Relaxed structures: Im-3m Na(110) on F-43m TiPtSn(110)

2 cells of Na(110) on 1 of TiPtSn(110), with [001] along [1-10]; the film is strained by +4.4% and +4.4% in the plane and −3.5% along its normal. The learned potential PET-MAD placed the film on the substrate, for up to three pairs of terminations. DFT then relaxed up to 6 Å on each side of the interface, with the rest of the substrate held and the rest of the film rigid, and the same atoms of each slab alone.

The interface (8 Na, 11 Pt, 11 Sn and 11 Ti atoms), relaxed in r2SCAN+rVV10:
41
Lattice="4.3688 0 0 0 6.1785 0 0 0 46.08" pbc="T T F"
Sn 0.004 2.91 6.574
Pt 2.188 4.555 6.932
Ti 0.003 6.031 6.93
Ti 2.186 3.078 8.928
Sn 2.184 0.023 9.005
Pt 4.367 1.533 8.97
Sn 0 3.086 11.141
Pt 2.183 4.632 11.148
Ti 0.001 6.177 11.162
Sn 2.184 0 13.322
Pt 0 1.545 13.322
Ti 2.184 3.089 13.322
Ti 0 0 15.506
Sn 0 3.089 15.506
Pt 2.184 4.634 15.506
Sn 2.184 0 17.691
Pt 0 1.545 17.691
Ti 2.184 3.089 17.691
Ti 0 0 19.875
Sn 0 3.089 19.875
Pt 2.184 4.634 19.875
Sn 2.184 0 22.06
Pt 0 1.545 22.06
Ti 2.184 3.089 22.06
Sn 4.368 3.095 24.238
Pt 2.183 4.63 24.234
Ti 4.368 6.168 24.227
Sn 2.182 0.006 26.39
Pt 4.367 1.525 26.379
Ti 2.182 3.096 26.469
Ti 4.366 6.048 28.402
Pt 2.181 4.685 28.601
Sn 4.366 2.943 28.689
Na 2.178 1.431 30.386
Na 4.342 4.629 31.19
Na 4.34 1.491 33.711
Na 2.155 4.576 34.014
Na 2.15 1.479 36.839
Na 4.335 4.568 36.839
Na 4.335 1.483 39.692
Na 2.151 4.572 39.692

The slab of F-43m TiPtSn(110) alone (11 Pt, 11 Sn and 11 Ti atoms), relaxed in r2SCAN+rVV10:
33
Lattice="4.3688 0 0 0 6.1785 0 0 0 35.84" pbc="T T F"
Sn 0.004 2.91 6.798
Pt 2.188 4.555 7.157
Ti 0.003 6.031 7.154
Sn 2.184 0.023 9.229
Pt 4.367 1.533 9.194
Ti 2.186 3.078 9.153
Sn 0 3.086 11.365
Pt 2.183 4.632 11.372
Ti 0.001 6.177 11.387
Sn 2.184 0 13.546
Pt 0 1.545 13.546
Ti 2.184 3.089 13.546
Ti 0 0 15.731
Sn 0 3.089 15.731
Pt 2.184 4.634 15.731
Sn 2.184 0 17.915
Pt 0 1.545 17.915
Ti 2.184 3.089 17.915
Ti 0 0 20.1
Sn 0 3.089 20.1
Pt 2.184 4.634 20.1
Sn 2.184 0 22.284
Pt 0 1.545 22.284
Ti 2.184 3.089 22.284
Sn 0 3.086 24.476
Pt 2.185 4.632 24.45
Ti 0 6.169 24.453
Sn 2.185 0.026 26.596
Pt 0 1.519 26.646
Ti 2.185 3.09 26.693
Pt 2.186 4.577 28.661
Ti 0.001 6.071 28.672
Sn 0.001 2.875 29.074

The strained slab of Im-3m Na(110) alone (8 Na atoms), relaxed in r2SCAN+rVV10:
8
Lattice="4.3688 0 0 0 6.1785 0 0 0 21.6" pbc="T T F"
Na 2.141 1.482 6.538
Na 4.327 4.569 6.54
Na 4.319 1.462 9.347
Na 2.136 4.554 9.351
Na 2.137 1.477 12.21
Na 4.322 4.566 12.21
Na 4.322 1.481 15.062
Na 2.137 4.571 15.062
